Relaxed structures from a DFT study of Cu on Ge's site at the 90° Shockley partial in Ge (Fd-3m)

They can include metastable forms and reference structures, such as a clean host or a free molecule. Learned potentials proposed many of the starting structures, and made any amorphous part.

The defect in the dipole's cell (CuGe575), relaxed in r2SCAN:
576
Lattice="19.6782 -19.7375 0.0104 21.9969 19.7375 -0.0297 0 0 16.0607" pbc="T T T"
Ge 20.504 -16.857 0.014
Ge 22.787 -16.021 0.013
Ge 15.732 -13.575 0.008
Ge 22.694 -13.561 0.008
Ge 18.05 -12.742 0.011
Ge 24.973 -12.695 0.005
Ge 11.009 -10.313 0.014
Ge 18.018 -10.273 0.008
Ge 24.944 -10.252 0.001
Ge 20.34 -9.452 0.006
Ge 20.372 -6.987 0.007
Ge 8.614 -6.151 0.008
Ge 15.729 -6.162 0.001
Ge 22.696 -6.163 0.002
Ge 29.566 -6.195 0.011
Ge 29.604 -3.755 0.013
Ge 8.53 -3.672 -0.002
Ge 15.832 -3.69 0.003
Ge 22.805 -3.699 0.005
Ge 36.277 -3.738 0.008
Ge 3.83 -2.881 0.021
Ge 18.204 -2.878 0.002
Ge 25.138 -2.88 -0.005
Ge 18.526 -0.424 0.01
Ge 1.132 0.412 0.031
Ge 20.862 0.417 -0.009
Ge 35.521 2.805 -0.011
Ge 7.676 2.919 -0.005
Ge 21.158 2.872 0.002
Ge 14.361 3.024 0.016
Ge 30.657 3.524 0.027
Ge 23.508 3.696 0.001
Ge 37.823 3.696 -0.015
Ge 16.662 3.773 0.003
Ge 30.666 6.044 0.014
Ge 16.721 6.212 0.006
Ge 23.616 6.16 -0.001
Ge 33.003 6.915 -0.01
Ge 19.027 7.014 -0.001
Ge 25.959 6.964 0.001
Ge 25.987 9.435 -0.002
Ge 12.157 9.473 -0.014
Ge 19.045 9.464 0.003
Ge 28.321 10.248 0.008
Ge 14.452 10.284 0.022
Ge 21.351 10.284 -0.006
Ge 21.312 12.744 -0.007
Ge 28.293 12.729 -0.005
Ge 16.702 13.556 -0.002
Ge 23.62 13.562 -0.01
Ge 23.52 16.025 -0.011
Ge 18.876 16.841 -0.009
Ge 31.799 -2.736 0.102
Ge 3.497 -0.415 0.082
Ge 7.954 0.449 0.072
Ge 14.416 12.724 0.056
Ge 13.927 0.646 0.275
Cu 32.497 -0.527 0.669
Ge 11.607 0.652 1.305
Ge 34.652 -0.461 1.82
Ge 11.045 3.006 1.841
Ge 12.197 -6.089 1.942
Ge 12.233 -3.582 1.875
Ge 24.354 0.397 1.938
Ge 8.719 7.076 1.937
Ge 17.041 -16.856 2.018
Ge 19.337 -16.02 2.022
Ge 19.232 -13.56 2.016
Ge 26.127 -13.522 1.998
Ge 14.506 -12.804 2.016
Ge 21.535 -12.735 2.013
Ge 14.501 -10.306 2.009
Ge 21.499 -10.276 2.01
Ge 28.379 -10.236 1.98
Ge 16.838 -9.467 2.018
Ge 30.692 -9.472 2.001
Ge 9.841 -9.449 2.022
Ge 23.802 -9.442 2.01
Ge 16.872 -6.985 2.021
Ge 23.829 -6.99 2.011
Ge 30.686 -7.048 2.006
Ge 9.845 -6.937 2.011
Ge 19.216 -6.17 2.016
Ge 26.137 -6.175 2.002
Ge 5.035 -3.693 2.034
Ge 19.325 -3.701 2.021
Ge 26.223 -3.724 2.01
Ge 21.674 -2.875 2.009
Ge 28.531 -2.935 2.032
Ge 35.159 -2.877 2.015
Ge 7.357 -2.83 2.043
Ge 14.677 -2.817 1.987
Ge 28.912 -0.493 1.982
Ge 21.976 -0.419 1.992
Ge 17.493 0.426 2.039
Ge 39.365 0.417 1.987
Ge 4.268 2.887 2.014
Ge 17.721 2.886 2.015
Ge 24.669 2.852 1.995
Ge 34.193 3.506 1.996
Ge 27.068 3.627 1.988
Ge 20.043 3.707 2.01
Ge 6.513 3.77 1.98
Ge 13.274 3.904 1.996
Ge 34.165 6.031 1.993
Ge 27.137 6.111 1.996
Ge 20.148 6.167 2.007
Ge 13.299 6.311 2.009
Ge 29.502 6.895 2.03
Ge 15.607 7.05 2.012
Ge 22.47 6.992 2.004
Ge 29.513 9.406 2.011
Ge 15.605 9.481 2.021
Ge 22.501 9.457 2.004
Ge 17.9 10.296 2.007
Ge 24.825 10.274 2.001
Ge 17.854 12.743 2.004
Ge 24.796 12.744 2
Ge 20.148 13.562 2
Ge 27.118 13.573 2.001
Ge 20.041 16.015 1.993
Ge 22.327 16.848 1.992
Ge 22.015 19.312 2
Ge 32.949 -6.172 2.069
Ge 32.877 -3.716 2.082
Ge 15.179 -0.384 2.085
Ge 4.674 0.433 2.088
Ge 31.776 2.625 2.07
Ge 7.088 -0.357 2.196
Ge 31.271 0.139 2.518
Ge 11.744 -0.357 3.607
Ge 35.811 0.371 3.845
Ge 11.13 -2.767 3.909
Ge 27.699 0.352 3.929
Ge 9.891 3.858 3.862
Ge 9.874 6.284 3.921
Ge 20.512 -16.852 4.029
Ge 22.793 -16.013 4.031
Ge 15.733 -13.58 4.02
Ge 22.69 -13.56 4.022
Ge 18.051 -12.748 4.022
Ge 24.978 -12.728 4.016
Ge 11.006 -10.318 4.025
Ge 18.021 -10.282 4.02
Ge 24.937 -10.283 4.014
Ge 20.341 -9.46 4.018
Ge 27.231 -9.462 3.997
Ge 13.333 -9.438 4.007
Ge 20.373 -6.996 4.019
Ge 27.232 -7.035 4.01
Ge 13.349 -6.931 3.985
Ge 29.542 -6.297 4.013
Ge 22.692 -6.167 4.016
Ge 8.684 -6.064 4.029
Ge 15.71 -6.134 4.026
Ge 29.556 -3.892 4.029
Ge 22.795 -3.708 4.015
Ge 36.294 -3.738 4.009
Ge 15.786 -3.65 4.035
Ge 8.671 -3.54 4.022
Ge 3.801 -2.89 4.03
Ge 18.179 -2.862 4.029
Ge 25.115 -2.89 4.01
Ge 3.478 -0.424 4.036
Ge 25.371 -0.436 3.982
Ge 38.201 -0.428 3.958
Ge 1.151 0.421 4.012
Ge 20.875 0.415 4.032
Ge 28.178 2.785 4.032
Ge 35.507 2.83 3.993
Ge 14.296 2.913 3.98
Ge 21.169 2.872 4.014
Ge 7.625 3.018 4.014
Ge 16.607 3.719 4.016
Ge 23.52 3.693 3.999
Ge 37.821 3.692 3.991
Ge 16.698 6.175 4.017
Ge 23.626 6.163 4.005
Ge 33 6.907 4.005
Ge 19.009 6.991 4.011
Ge 25.973 6.97 3.997
Ge 12.162 7.082 4.013
Ge 19.034 9.445 4.008
Ge 12.151 9.503 4.018
Ge 26.005 9.451 4.002
Ge 14.455 10.287 4.024
Ge 21.341 10.272 4.01
Ge 28.345 10.281 4.007
Ge 14.426 12.719 4.04
Ge 21.303 12.732 4.006
Ge 28.341 12.782 4.002
Ge 16.707 13.554 4.015
Ge 23.609 13.552 4.004
Ge 23.501 16.011 3.999
Ge 18.881 16.851 3.995
Ge 18.502 -0.407 4.087
Ge 14.037 0.448 4.064
Ge 30.635 3.493 4.099
Ge 30.659 6.026 4.057
Ge 31.781 -2.98 4.185
Ge 8.055 0.629 4.298
Ge 31.198 -0.654 4.85
Ge 10.364 0.641 5.341
Ge 28.877 -0.65 5.801
Ge 10.926 2.984 5.87
Ge 17.023 -16.863 6.035
Ge 19.326 -16.03 6.038
Ge 19.224 -13.568 6.034
Ge 26.124 -13.51 6.038
Ge 14.553 -12.745 6.027
Ge 21.528 -12.744 6.032
Ge 14.525 -10.267 6.014
Ge 21.489 -10.286 6.03
Ge 28.385 -10.254 6
Ge 9.838 -9.455 6.033
Ge 23.792 -9.46 6.021
Ge 30.685 -9.453 6.035
Ge 16.857 -9.449 6.025
Ge 16.887 -6.979 6.023
Ge 23.81 -7.012 6.025
Ge 30.678 -7.032 6.043
Ge 9.843 -6.947 6.032
Ge 19.227 -6.167 6.024
Ge 26.114 -6.209 6.017
Ge 12.19 -6.096 6.008
Ge 26.167 -3.774 6.025
Ge 5.017 -3.715 6.027
Ge 19.337 -3.703 6.025
Ge 12.219 -3.591 5.984
Ge 28.466 -3.032 6.015
Ge 21.683 -2.874 6.023
Ge 35.172 -2.912 6.025
Ge 7.32 -2.826 6.019
Ge 21.989 -0.42 6.032
Ge 34.914 -0.442 5.953
Ge 24.326 0.417 6.007
Ge 39.374 0.411 5.956
Ge 4.272 2.898 6.028
Ge 17.706 2.88 6.027
Ge 24.641 2.871 6.019
Ge 13.236 3.749 5.997
Ge 20.039 3.7 6.017
Ge 27.016 3.671 6.012
Ge 34.318 3.664 6.025
Ge 6.524 3.792 6.043
Ge 27.117 6.142 6.016
Ge 34.23 6.137 6.014
Ge 13.268 6.196 6.004
Ge 20.144 6.164 6.018
Ge 29.477 6.931 6.032
Ge 8.733 7.05 5.956
Ge 15.572 7.009 6.02
Ge 22.471 6.982 6.013
Ge 22.5 9.447 6.014
Ge 29.503 9.428 6.018
Ge 15.586 9.454 6.03
Ge 17.893 10.262 6.015
Ge 24.824 10.26 6.011
Ge 17.86 12.707 6.006
Ge 24.791 12.729 6.008
Ge 20.146 13.559 6.012
Ge 27.11 13.554 6.008
Ge 20.046 16.017 6.003
Ge 22.335 16.849 6.007
Ge 22.053 19.32 5.992
Ge 32.978 -6.254 6.079
Ge 32.951 -3.833 6.131
Ge 14.63 -2.815 6.067
Ge 6.809 -0.386 6.127
Ge 4.507 0.429 6.067
Ge 17.321 0.433 6.096
Ge 31.996 2.787 6.13
Ge 14.895 -0.345 6.203
Ge 32.644 0.392 6.476
Ge 10.232 -0.39 7.62
Ge 10.852 -2.805 7.916
Ge 27.913 0.344 7.876
Ge 36.043 0.373 7.939
Ge 9.893 3.843 7.911
Ge 20.51 -16.856 8.046
Ge 22.791 -16.019 8.045
Ge 15.733 -13.568 8.041
Ge 22.696 -13.559 8.039
Ge 18.052 -12.74 8.043
Ge 24.976 -12.693 8.036
Ge 11.007 -10.304 8.045
Ge 18.018 -10.271 8.039
Ge 24.947 -10.249 8.033
Ge 13.343 -9.459 8.024
Ge 20.339 -9.452 8.037
Ge 27.249 -9.43 8.008
Ge 13.375 -6.97 8.001
Ge 20.369 -6.987 8.038
Ge 27.268 -6.989 8.025
Ge 8.614 -6.15 8.038
Ge 15.728 -6.16 8.032
Ge 22.692 -6.164 8.033
Ge 29.577 -6.187 8.046
Ge 36.318 -3.788 8.01
Ge 8.529 -3.672 8.028
Ge 15.831 -3.689 8.034
Ge 22.796 -3.7 8.037
Ge 18.201 -2.877 8.032
Ge 25.125 -2.878 8.028
Ge 18.524 -0.422 8.04
Ge 25.5 -0.431 7.969
Ge 38.351 -0.432 7.992
Ge 20.859 0.419 8.019
Ge 28.207 2.809 7.989
Ge 35.525 2.813 8.035
Ge 7.676 2.917 8.025
Ge 21.155 2.874 8.031
Ge 14.361 3.024 8.046
Ge 23.503 3.698 8.027
Ge 37.828 3.702 8.026
Ge 16.662 3.777 8.031
Ge 30.651 6.079 8.037
Ge 16.719 6.217 8.032
Ge 23.613 6.162 8.027
Ge 9.867 6.265 7.965
Ge 32.999 6.929 8.019
Ge 12.165 7.043 8.008
Ge 19.028 7.013 8.027
Ge 25.957 6.965 8.026
Ge 25.985 9.437 8.025
Ge 12.158 9.464 8.015
Ge 19.045 9.463 8.027
Ge 28.321 10.246 8.03
Ge 14.459 10.263 8.048
Ge 21.352 10.282 8.022
Ge 21.313 12.741 8.02
Ge 28.292 12.728 8.021
Ge 16.721 13.515 8.013
Ge 23.621 13.559 8.018
Ge 23.52 16.021 8.016
Ge 18.896 16.836 8.015
Ge 29.61 -3.741 8.056
Ge 3.83 -2.884 8.05
Ge 3.508 -0.417 8.113
Ge 1.149 0.414 8.064
Ge 7.954 0.447 8.102
Ge 30.624 3.578 8.057
Ge 14.432 12.695 8.079
Ge 31.923 -2.973 8.173
Ge 13.929 0.645 8.305
Ge 32.506 -0.639 8.733
Ge 11.608 0.65 9.335
Ge 34.81 -0.634 9.779
Ge 12.233 -3.58 9.906
Ge 11.046 3.004 9.871
Ge 19.234 -13.559 10.047
Ge 26.126 -13.526 10.029
Ge 14.503 -12.801 10.048
Ge 21.536 -12.733 10.044
Ge 14.499 -10.303 10.04
Ge 21.5 -10.274 10.041
Ge 28.376 -10.246 10.012
Ge 16.836 -9.466 10.049
Ge 30.69 -9.489 10.031
Ge 23.803 -9.439 10.041
Ge 30.68 -7.07 10.039
Ge 23.831 -6.986 10.04
Ge 9.844 -6.933 10.042
Ge 19.214 -6.17 10.047
Ge 26.14 -6.167 10.032
Ge 12.197 -6.086 9.973
Ge 26.232 -3.713 10.035
Ge 35.221 -3.026 10.043
Ge 21.666 -2.874 10.04
Ge 14.677 -2.815 10.019
Ge 28.803 -0.452 9.993
Ge 21.962 -0.417 10.026
Ge 24.331 0.407 9.977
Ge 39.388 0.418 10.018
Ge 4.269 2.885 10.045
Ge 17.721 2.89 10.045
Ge 24.659 2.86 10.025
Ge 34.172 3.521 10.031
Ge 27.053 3.642 10.021
Ge 20.044 3.709 10.042
Ge 6.514 3.768 10.01
Ge 13.275 3.902 10.027
Ge 34.159 6.043 10.022
Ge 27.13 6.123 10.027
Ge 20.147 6.17 10.038
Ge 13.301 6.308 10.04
Ge 15.609 7.047 10.045
Ge 22.47 6.992 10.035
Ge 8.718 7.069 9.967
Ge 29.508 9.42 10.04
Ge 22.5 9.456 10.035
Ge 17.905 10.287 10.037
Ge 24.825 10.272 10.032
Ge 17.862 12.731 10.037
Ge 24.796 12.742 10.031
Ge 20.153 13.557 10.031
Ge 27.119 13.569 10.031
Ge 20.047 16.009 10.026
Ge 22.332 16.843 10.023
Ge 22.031 19.309 10.028
Ge 17.048 -16.857 10.052
Ge 19.343 -16.018 10.054
Ge 9.839 -9.443 10.055
Ge 16.871 -6.985 10.052
Ge 32.969 -6.275 10.124
Ge 5.034 -3.696 10.065
Ge 19.32 -3.701 10.052
Ge 28.545 -2.913 10.071
Ge 7.356 -2.832 10.074
Ge 15.181 -0.382 10.117
Ge 4.677 0.431 10.12
Ge 17.495 0.429 10.071
Ge 31.707 2.76 10.133
Ge 29.492 6.917 10.061
Ge 15.608 9.478 10.058
Ge 32.949 -3.856 10.18
Ge 7.09 -0.359 10.229
Ge 31.095 0.353 10.431
Ge 11.744 -0.357 11.638
Ge 11.13 -2.767 11.941
Ge 35.794 0.349 11.868
Ge 9.892 3.856 11.893
Ge 15.726 -13.589 12.049
Ge 24.978 -12.728 12.046
Ge 24.937 -10.283 12.044
Ge 20.339 -9.461 12.048
Ge 27.23 -9.463 12.026
Ge 13.333 -9.435 12.038
Ge 20.372 -6.997 12.048
Ge 27.232 -7.035 12.038
Ge 13.349 -6.929 12.016
Ge 29.541 -6.297 12.041
Ge 22.691 -6.165 12.045
Ge 22.796 -3.706 12.042
Ge 25.116 -2.883 12.034
Ge 25.359 -0.425 12.018
Ge 38.195 -0.435 11.963
Ge 1.152 0.419 12.046
Ge 27.677 0.373 11.981
Ge 35.488 2.814 12.012
Ge 14.296 2.913 12.013
Ge 21.17 2.874 12.047
Ge 7.626 3.016 12.045
Ge 16.608 3.719 12.049
Ge 23.521 3.695 12.038
Ge 37.808 3.679 12.017
Ge 23.626 6.164 12.039
Ge 9.875 6.28 11.952
Ge 32.997 6.913 12.04
Ge 19.009 6.993 12.046
Ge 25.973 6.971 12.036
Ge 12.162 7.077 12.044
Ge 19.033 9.448 12.047
Ge 12.153 9.497 12.05
Ge 26.005 9.452 12.036
Ge 21.341 10.272 12.043
Ge 28.345 10.282 12.044
Ge 21.302 12.731 12.042
Ge 28.34 12.782 12.036
Ge 23.609 13.55 12.037
Ge 23.5 16.01 12.033
Ge 18.894 16.847 12.032
Ge 20.515 -16.854 12.06
Ge 22.795 -16.013 12.061
Ge 22.69 -13.56 12.052
Ge 18.046 -12.754 12.052
Ge 11.006 -10.313 12.056
Ge 18.018 -10.286 12.05
Ge 8.683 -6.063 12.061
Ge 15.71 -6.133 12.057
Ge 29.57 -3.892 12.055
Ge 36.321 -3.771 12.083
Ge 15.786 -3.649 12.066
Ge 8.671 -3.54 12.054
Ge 3.801 -2.893 12.063
Ge 18.179 -2.861 12.061
Ge 3.479 -0.426 12.068
Ge 18.503 -0.406 12.121
Ge 14.037 0.449 12.095
Ge 20.877 0.417 12.072
Ge 28.171 2.808 12.063
Ge 30.644 6.072 12.1
Ge 16.699 6.176 12.052
Ge 14.461 10.268 12.074
Ge 14.437 12.694 12.113
Ge 16.717 13.528 12.055
Ge 31.8 -2.994 12.192
Ge 30.612 3.57 12.171
Ge 8.055 0.627 12.331
Ge 31.283 -0.629 12.716
Ge 10.364 0.641 13.374
Ge 28.956 -0.645 13.78
Ge 10.926 2.985 13.902
Ge 14.521 -10.276 14.043
Ge 28.385 -10.252 14.03
Ge 26.115 -6.201 14.043
Ge 12.191 -6.096 14.04
Ge 26.176 -3.763 14.043
Ge 12.22 -3.591 14.016
Ge 28.476 -3.02 14.035
Ge 34.904 -0.451 13.972
Ge 39.343 0.404 13.985
Ge 13.235 3.749 14.029
Ge 34.22 6.112 14.042
Ge 13.268 6.197 14.038
Ge 22.471 6.982 14.047
Ge 8.734 7.051 13.986
Ge 22.5 9.447 14.048
Ge 24.825 10.261 14.045
Ge 24.79 12.73 14.042
Ge 20.143 13.561 14.047
Ge 27.11 13.554 14.042
Ge 20.045 16.019 14.048
Ge 22.334 16.849 14.042
Ge 22.034 19.317 14.017
Ge 17.019 -16.868 14.059
Ge 19.322 -16.034 14.064
Ge 19.221 -13.572 14.063
Ge 26.124 -13.509 14.068
Ge 14.543 -12.759 14.056
Ge 21.526 -12.746 14.061
Ge 21.488 -10.286 14.059
Ge 9.839 -9.456 14.067
Ge 16.854 -9.454 14.055
Ge 23.791 -9.459 14.05
Ge 30.686 -9.451 14.063
Ge 16.887 -6.982 14.053
Ge 23.812 -7.009 14.053
Ge 30.68 -7.028 14.072
Ge 9.844 -6.948 14.064
Ge 19.228 -6.168 14.054
Ge 32.967 -6.213 14.124
Ge 5.017 -3.715 14.06
Ge 19.34 -3.704 14.055
Ge 21.687 -2.874 14.053
Ge 35.146 -2.912 14.055
Ge 7.32 -2.826 14.05
Ge 14.631 -2.815 14.099
Ge 22 -0.421 14.071
Ge 4.505 0.429 14.099
Ge 17.321 0.432 14.129
Ge 24.342 0.413 14.058
Ge 31.975 2.711 14.134
Ge 4.273 2.898 14.058
Ge 17.707 2.879 14.06
Ge 24.648 2.869 14.056
Ge 34.289 3.629 14.051
Ge 20.04 3.7 14.051
Ge 27.025 3.667 14.059
Ge 6.524 3.792 14.072
Ge 27.119 6.14 14.055
Ge 20.145 6.165 14.052
Ge 29.477 6.939 14.086
Ge 15.573 7.005 14.06
Ge 15.589 9.448 14.078
Ge 29.502 9.433 14.061
Ge 17.891 10.268 14.057
Ge 17.854 12.716 14.062
Ge 32.894 -3.778 14.21
Ge 6.808 -0.386 14.16
Ge 14.895 -0.345 14.235
Ge 32.627 0.282 14.511
Ge 10.232 -0.39 15.652
Ge 10.852 -2.805 15.947
Ge 28.008 0.313 15.908
Ge 9.893 3.846 15.942
Ge 27.244 -9.432 16.036
Ge 13.376 -6.973 16.03
Ge 25.561 -0.439 16.002
Ge 38.312 -0.434 16.026
Ge 35.992 0.361 15.999
Ge 28.234 2.786 16.024
Ge 9.867 6.27 15.996
Ge 12.165 7.049 16.039
Ge 13.343 -9.463 16.053
Ge 27.261 -6.993 16.051
